Relaxed structures: P4/nmm SnO(001) on Fm-3m K2O(111)

6 cells of SnO(001) on 5 of K2O(111), with [010] along [1-21]; the film is strained by +2.1% and −1.8% in the plane and +0.5% along its normal. The learned potential PET-MAD placed the film on the substrate, for up to three pairs of terminations. DFT then relaxed up to 6 Å on each side of the interface, with the rest of the substrate held and the rest of the film rigid, and the same atoms of each slab alone.

The strained slab of P4/nmm SnO(001) alone (60 O and 60 Sn atoms), relaxed in r2SCAN+rVV10:
120
Lattice="0 7.7545 0 -11.1926 -3.8772 0 0 0 35.84" pbc="T T F"
Sn -8.927 -0.658 7.109
Sn -5.196 -0.658 7.109
Sn -8.927 3.218 7.109
Sn -5.197 3.219 7.109
Sn -1.466 3.219 7.109
Sn -1.466 7.096 7.109
O -8.928 -2.597 8.228
O -8.928 1.28 8.228
O -5.197 1.28 8.228
O -1.466 1.28 8.228
O -5.196 5.158 8.228
O -1.465 5.157 8.228
O -10.793 -0.659 8.299
O -7.062 -0.658 8.299
O -3.331 -0.658 8.3
O -10.793 3.219 8.3
O -7.062 3.219 8.3
O -3.331 3.219 8.299
Sn -10.793 -2.597 9.416
Sn -10.793 1.28 9.415
Sn -7.062 1.28 9.414
Sn -3.332 1.28 9.415
Sn -7.062 5.158 9.415
Sn -3.33 5.157 9.415
Sn -8.923 -0.661 11.982
Sn -5.192 -0.661 11.982
Sn -8.923 3.216 11.982
Sn -5.192 3.216 11.982
Sn -1.462 3.216 11.982
Sn -1.462 7.093 11.982
O -8.924 -2.6 13.1
O -8.924 1.277 13.1
O -5.194 1.277 13.1
O -1.463 1.277 13.1
O -5.194 5.154 13.1
O -1.463 5.154 13.1
O -10.789 -0.66 13.165
O -7.058 -0.66 13.165
O -3.327 -0.66 13.165
O -10.789 3.217 13.165
O -7.058 3.217 13.165
O -3.327 3.217 13.165
Sn -10.79 -2.599 14.283
Sn -10.79 1.278 14.283
Sn -7.059 1.278 14.283
Sn -3.328 1.278 14.283
Sn -7.059 5.155 14.283
Sn -3.328 5.155 14.283
Sn -8.923 -0.661 16.777
Sn -5.192 -0.661 16.777
Sn -8.923 3.216 16.777
Sn -5.192 3.216 16.777
Sn -1.462 3.216 16.777
Sn -1.462 7.093 16.777
O -8.924 -2.6 17.895
O -8.924 1.277 17.895
O -5.194 1.277 17.895
O -1.463 1.277 17.895
O -5.194 5.154 17.895
O -1.463 5.154 17.895
O -10.789 -0.66 17.959
O -7.058 -0.66 17.959
O -3.327 -0.66 17.959
O -10.789 3.217 17.959
O -7.058 3.217 17.959
O -3.327 3.217 17.959
Sn -10.79 -2.599 19.077
Sn -10.79 1.278 19.077
Sn -7.059 1.278 19.077
Sn -3.328 1.278 19.077
Sn -7.059 5.155 19.077
Sn -3.328 5.155 19.077
Sn -8.923 -0.661 21.572
Sn -5.192 -0.661 21.572
Sn -8.923 3.216 21.572
Sn -5.192 3.216 21.572
Sn -1.462 3.216 21.572
Sn -1.462 7.093 21.572
O -8.924 -2.6 22.69
O -8.924 1.277 22.69
O -5.194 1.277 22.69
O -1.463 1.277 22.69
O -5.194 5.154 22.69
O -1.463 5.154 22.69
O -10.789 -0.66 22.754
O -7.058 -0.66 22.754
O -3.327 -0.66 22.754
O -10.789 3.217 22.754
O -7.058 3.217 22.754
O -3.327 3.217 22.754
Sn -10.79 -2.599 23.872
Sn -10.79 1.278 23.872
Sn -7.059 1.278 23.872
Sn -3.328 1.278 23.872
Sn -7.059 5.155 23.872
Sn -3.328 5.155 23.872
Sn -8.928 -0.657 26.489
Sn -5.197 -0.657 26.489
Sn -8.928 3.22 26.489
Sn -5.197 3.22 26.489
Sn -1.466 3.22 26.489
Sn -1.466 7.098 26.489
O -8.931 -2.596 27.603
O -8.931 1.281 27.603
O -5.2 1.282 27.603
O -1.469 1.282 27.603
O -5.2 5.159 27.603
O -1.469 5.159 27.603
O -10.795 -0.658 27.673
O -7.064 -0.658 27.673
O -3.333 -0.657 27.673
O -10.795 3.22 27.673
O -7.064 3.22 27.673
O -3.333 3.22 27.673
Sn -10.795 -2.597 28.797
Sn -10.795 1.28 28.797
Sn -7.064 1.28 28.797
Sn -3.333 1.28 28.797
Sn -7.064 5.157 28.797
Sn -3.333 5.157 28.797
